Relaxed structures from a DFT study of Al on Si's site next to C on Si's site in Si (Fd-3m)

They can include metastable forms, forms that only their symmetry keeps from distorting, and reference structures, such as a clean host or a free molecule. Many lattices were held, and may come from another functional. Learned potentials proposed many of the starting structures, and made any amorphous part.

A supercell with the defect (1 Al, 1 C and 62 Si atoms, charge -1), relaxed in r2SCAN:
64
Lattice="10.8884 0 0 0 0 10.8885 0 -10.8885 0" pbc="T T T"
Si 6.111 -10.216 0.676
Si 3.401 -7.5 0.684
Si 8.856 -7.477 0.674
Si 6.135 -4.763 0.678
Si 0.689 -4.721 0.726
Si 3.355 -2.049 0.729
Si 0.666 -10.282 0.758
Si 8.917 -2.035 0.752
Si 10.186 -8.849 2.039
Si 2.045 -6.132 2.04
Si 7.523 -6.094 2.042
Si 4.769 -3.405 2.037
Si 7.485 -0.661 2.031
Si 4.731 -8.885 2.053
Si 10.435 -3.231 2.209
Si 1.865 -0.907 2.218
C 0.753 -2.129 3.329
Si 3.325 -10.282 3.418
Si 8.877 -10.249 3.389
Si 0.678 -7.5 3.406
Si 6.118 -7.482 3.407
Si 3.357 -4.72 3.396
Si 8.913 -4.696 3.403
Si 6.135 -2.044 3.401
Si 1.873 -3.23 4.537
Al 10.438 -0.898 4.532
Si 7.507 -8.866 4.748
Si 2.043 -8.85 4.786
Si 4.741 -6.097 4.762
Si 10.208 -6.121 4.763
Si 7.494 -3.404 4.78
Si 4.766 -0.68 4.763
Si 0.693 -10.249 6.095
Si 6.131 -10.208 6.124
Si 3.407 -7.477 6.115
Si 8.849 -7.495 6.124
Si 6.12 -4.764 6.114
Si 0.678 -4.696 6.058
Si 3.331 -2.033 6.054
Si 8.883 -2.044 6.087
Si 2.039 -6.093 7.448
Si 4.735 -3.395 7.446
Si 10.224 -8.867 7.465
Si 4.763 -8.846 7.485
Si 7.489 -6.121 7.483
Si 10.191 -3.402 7.478
Si 2.052 -0.66 7.485
Si 7.509 -0.692 7.463
Si 8.848 -10.208 8.841
Si 6.127 -7.488 8.844
Si 3.405 -4.762 8.835
Si 0.682 -2.043 8.837
Si 6.124 -2.039 8.848
Si 3.408 -10.217 8.861
Si 0.676 -7.482 8.854
Si 8.858 -4.765 8.852
Si 2.032 -8.884 10.241
Si 7.486 -8.846 10.208
Si 4.766 -6.128 10.205
Si 10.21 -6.096 10.231
Si 2.047 -3.405 10.203
Si 7.525 -3.397 10.236
Si 4.742 -0.691 10.231
Si 10.209 -0.68 10.206

A supercell with the defect (1 Al, 1 C and 62 Si atoms, charge -1), relaxed in HSE06:
64
Lattice="10.8884 0 0 0 0 10.8885 0 -10.8885 0" pbc="T T T"
Si 6.11 -10.216 0.677
Si 3.401 -7.5 0.684
Si 8.856 -7.477 0.674
Si 6.135 -4.764 0.679
Si 0.689 -4.72 0.727
Si 3.354 -2.049 0.73
Si 0.665 -10.283 0.759
Si 8.918 -2.034 0.753
Si 10.186 -8.848 2.038
Si 2.045 -6.131 2.04
Si 7.523 -6.093 2.043
Si 4.769 -3.405 2.036
Si 7.486 -0.66 2.031
Si 4.73 -8.885 2.054
Si 10.438 -3.229 2.211
Si 1.864 -0.909 2.22
C 0.757 -2.131 3.326
Si 3.324 -10.283 3.419
Si 8.878 -10.249 3.389
Si 0.677 -7.5 3.406
Si 6.118 -7.483 3.407
Si 3.356 -4.72 3.396
Si 8.914 -4.695 3.404
Si 6.134 -2.044 3.401
Si 1.871 -3.228 4.534
Al 10.441 -0.902 4.529
Si 7.507 -8.867 4.748
Si 2.043 -8.849 4.786
Si 4.741 -6.096 4.76
Si 10.209 -6.121 4.762
Si 7.493 -3.404 4.78
Si 4.766 -0.68 4.762
Si 0.693 -10.25 6.094
Si 6.131 -10.208 6.124
Si 3.407 -7.476 6.115
Si 8.848 -7.495 6.124
Si 6.118 -4.765 6.115
Si 0.678 -4.694 6.057
Si 3.33 -2.032 6.053
Si 8.883 -2.045 6.088
Si 2.039 -6.092 7.448
Si 4.734 -3.394 7.445
Si 10.225 -8.867 7.465
Si 4.763 -8.845 7.485
Si 7.489 -6.121 7.483
Si 10.191 -3.402 7.478
Si 2.052 -0.659 7.485
Si 7.509 -0.693 7.463
Si 8.848 -10.209 8.841
Si 6.127 -7.488 8.844
Si 3.405 -4.762 8.835
Si 0.682 -2.043 8.837
Si 6.123 -2.04 8.849
Si 3.408 -10.217 8.862
Si 0.677 -7.482 8.854
Si 8.857 -4.765 8.853
Si 2.032 -8.884 10.242
Si 7.486 -8.846 10.208
Si 4.767 -6.128 10.204
Si 10.211 -6.096 10.231
Si 2.047 -3.405 10.202
Si 7.526 -3.397 10.237
Si 4.742 -0.691 10.231
Si 10.209 -0.68 10.206

A supercell with the defect (1 Al, 1 C and 62 Si atoms, charge -1), relaxed in PBEsol:
64
Lattice="10.8884 0 0 0 0 10.8885 0 -10.8885 0" pbc="T T T"
Si 6.109 -10.215 0.677
Si 3.4 -7.501 0.684
Si 8.857 -7.476 0.673
Si 6.135 -4.763 0.677
Si 0.688 -4.721 0.727
Si 3.353 -2.046 0.731
Si 0.664 -10.286 0.764
Si 8.92 -2.036 0.757
Si 10.182 -8.85 2.041
Si 2.044 -6.133 2.041
Si 7.524 -6.092 2.043
Si 4.768 -3.405 2.037
Si 7.485 -0.659 2.031
Si 4.727 -8.887 2.057
Si 10.441 -3.229 2.211
Si 1.86 -0.912 2.224
C 0.759 -2.137 3.324
Si 3.319 -10.286 3.42
Si 8.88 -10.254 3.395
Si 0.676 -7.502 3.407
Si 6.119 -7.483 3.407
Si 3.356 -4.72 3.398
Si 8.916 -4.692 3.399
Si 6.136 -2.045 3.401
Si 1.871 -3.227 4.532
Al 10.451 -0.908 4.519
Si 7.508 -8.867 4.749
Si 2.041 -8.851 4.789
Si 4.742 -6.096 4.761
Si 10.208 -6.12 4.763
Si 7.496 -3.402 4.78
Si 4.767 -0.681 4.763
Si 0.687 -10.255 6.092
Si 6.13 -10.206 6.125
Si 3.408 -7.475 6.114
Si 8.848 -7.493 6.125
Si 6.12 -4.762 6.113
Si 0.682 -4.691 6.056
Si 3.326 -2.033 6.051
Si 8.888 -2.035 6.082
Si 2.039 -6.091 7.447
Si 4.733 -3.392 7.443
Si 10.223 -8.867 7.464
Si 4.761 -8.845 7.486
Si 7.488 -6.119 7.484
Si 10.19 -3.399 7.476
Si 2.052 -0.658 7.486
Si 7.51 -0.691 7.462
Si 8.847 -10.207 8.842
Si 6.127 -7.487 8.844
Si 3.406 -4.762 8.835
Si 0.682 -2.043 8.836
Si 6.126 -2.041 8.847
Si 3.408 -10.217 8.863
Si 0.677 -7.483 8.853
Si 8.859 -4.763 8.852
Si 2.028 -8.887 10.245
Si 7.485 -8.845 10.21
Si 4.765 -6.129 10.206
Si 10.211 -6.096 10.23
Si 2.048 -3.404 10.203
Si 7.528 -3.396 10.238
Si 4.744 -0.694 10.23
Si 10.208 -0.681 10.206

A supercell with the defect (1 Al, 1 C and 62 Si atoms, charge -1), relaxed in RPBE:
64
Lattice="10.8884 0 0 0 0 10.8885 0 -10.8885 0" pbc="T T T"
Si 6.11 -10.215 0.677
Si 3.4 -7.5 0.684
Si 8.856 -7.476 0.674
Si 6.134 -4.763 0.677
Si 0.687 -4.722 0.726
Si 3.355 -2.045 0.729
Si 0.665 -10.283 0.761
Si 8.917 -2.037 0.754
Si 10.183 -8.85 2.041
Si 2.044 -6.132 2.041
Si 7.522 -6.093 2.043
Si 4.768 -3.405 2.037
Si 7.486 -0.66 2.032
Si 4.728 -8.886 2.056
Si 10.434 -3.233 2.208
Si 1.865 -0.907 2.219
C 0.757 -2.134 3.326
Si 3.322 -10.284 3.418
Si 8.88 -10.252 3.395
Si 0.677 -7.501 3.407
Si 6.119 -7.483 3.406
Si 3.358 -4.721 3.398
Si 8.913 -4.695 3.4
Si 6.135 -2.044 3.401
Si 1.875 -3.232 4.538
Al 10.446 -0.902 4.526
Si 7.507 -8.867 4.748
Si 2.041 -8.851 4.788
Si 4.743 -6.097 4.76
Si 10.208 -6.12 4.763
Si 7.496 -3.402 4.78
Si 4.766 -0.681 4.763
Si 0.687 -10.253 6.093
Si 6.13 -10.207 6.124
Si 3.408 -7.476 6.114
Si 8.848 -7.494 6.124
Si 6.12 -4.763 6.114
Si 0.681 -4.693 6.058
Si 3.329 -2.034 6.054
Si 8.887 -2.036 6.083
Si 2.038 -6.092 7.448
Si 4.734 -3.393 7.445
Si 10.224 -8.867 7.465
Si 4.761 -8.845 7.486
Si 7.488 -6.12 7.484
Si 10.191 -3.4 7.476
Si 2.052 -0.659 7.485
Si 7.51 -0.692 7.462
Si 8.847 -10.207 8.842
Si 6.127 -7.487 8.844
Si 3.406 -4.762 8.836
Si 0.682 -2.043 8.836
Si 6.126 -2.04 8.847
Si 3.408 -10.216 8.862
Si 0.678 -7.483 8.853
Si 8.859 -4.763 8.851
Si 2.029 -8.886 10.244
Si 7.485 -8.845 10.209
Si 4.765 -6.128 10.206
Si 10.211 -6.097 10.23
Si 2.047 -3.404 10.203
Si 7.526 -3.396 10.237
Si 4.744 -0.693 10.23
Si 10.208 -0.681 10.207
